Relaxed crystal structures

SrAg2SnSe4 (I222), relaxed in r2SCAN+rVV10:
{"group": "I222", "cell": {"a": 7.175, "b": 7.374, "c": 8.004}, "sites": [["Ag", "4i", 0, 0, 0.316], ["Sr", "2b", 0.5, 0, 0], ["Sn", "2d", 0, 0.5, 0], ["Se", "8k", 0.2046, 0.2999, 0.1806]]}

Ag3AsSe4 (Pmn21), relaxed in r2SCAN+rVV10:
{"group": "Pmn2_1", "cell": {"a": 7.97, "b": 7.41, "c": 6.663}, "sites": [["Ag", "2a", 0, 0.1628, 0], ["Ag", "4b", 0.2002, 0.2793, 0.3707], ["As", "2a", 0, 0.7996, 0.3997], ["Se", "2a", 0, 0.0755, 0.576], ["Se", "2a", 0, 0.8135, 0.0469], ["Se", "4b", 0.2354, 0.6293, 0.4984]]}

AgMg2InSe4 (Cm), relaxed in r2SCAN+rVV10:
{"group": "Cm", "cell": {"a": 15.444, "b": 4.238, "c": 7.34, "beta": 117.11}, "sites": [["Ag", "2a", 0, 0, 0], ["Mg", "2a", 0.2277, 0, 0.5757], ["Mg", "2a", 0.7388, 0, 0.0929], ["In", "2a", 0.4761, 0, 0.52], ["Se", "2a", 0.1876, 0, 0.2022], ["Se", "2a", 0.413, 0, 0.7843], ["Se", "2a", 0.6687, 0, 0.6945], ["Se", "2a", 0.9296, 0, 0.2799]]}

AgMg2InSe4 (I-42m), relaxed in r2SCAN+rVV10:
{"group": "I-42m", "cell": {"a": 6.05, "c": 11.71}, "sites": [["Ag", "2a", 0, 0, 0], ["In", "2b", 0, 0, 0.5], ["Mg", "4d", 0, 0.5, 0.25], ["Se", "8i", 0.2543, 0.2543, 0.129]]}

SrAg2GeS4 (I222), relaxed in r2SCAN+rVV10:
{"group": "I222", "cell": {"a": 6.796, "b": 6.858, "c": 7.597}, "sites": [["Ag", "4i", 0, 0, 0.2998], ["Sr", "2b", 0.5, 0, 0], ["Ge", "2d", 0, 0.5, 0], ["S", "8k", 0.1894, 0.3099, 0.8355]]}

Ag2GaBO4 (I-4), relaxed in r2SCAN+rVV10:
{"group": "I-4", "cell": {"a": 4.882, "c": 7.462}, "sites": [["Ag", "2a", 0, 0, 0], ["Ag", "2c", 0, 0.5, 0.25], ["Ga", "2b", 0, 0, 0.5], ["B", "2d", 0, 0.5, 0.75], ["O", "8g", 0.1289, 0.2844, 0.6384]]}

Ag2GaBO4 (Pc), relaxed in r2SCAN+rVV10:
{"group": "Pn", "cell": {"a": 6.809, "b": 5.173, "c": 5.073, "beta": 90.25}, "sites": [["Ag", "2a", 0.5, 0.7867, 0], ["Ag", "2a", 0.7723, 0.268, 0.0068], ["Ga", "2a", 0.2624, 0.2859, 0.0107], ["B", "2a", 0.0097, 0.7858, 0.0091], ["O", "2a", 0.9743, 0.7681, 0.2955], ["O", "2a", 0.829, 0.7153, 0.8632], ["O", "2a", 0.1769, 0.6172, 0.9362], ["O", "2a", 0.0627, 0.0566, 0.9365]]}

AgInSeS (I212121), relaxed in r2SCAN+rVV10:
{"group": "I2_12_12_1", "cell": {"a": 5.875, "b": 6.081, "c": 11.544}, "sites": [["Ag", "4c", 0, 0.25, 0.1054], ["In", "4c", 0, 0.25, 0.6253], ["Se", "4a", 0.757, 0, 0.25], ["S", "4b", 0.25, 0.9792, 0]]}

Ag2MgSnSe2S2 (C2), relaxed in r2SCAN+rVV10:
{"group": "I2", "cell": {"a": 6.001, "b": 11.426, "c": 5.866, "beta": 89.43}, "sites": [["Ag", "2a", 0, 0.1054, 0], ["Ag", "2b", 0.5, 0.3915, 0], ["Sn", "2a", 0, 0.6248, 0], ["Mg", "2b", 0.5, 0.8788, 0], ["Se", "4c", 0.7497, 0.2484, 0.7475], ["S", "4c", 0.7236, -0.0019, 0.2563]]}
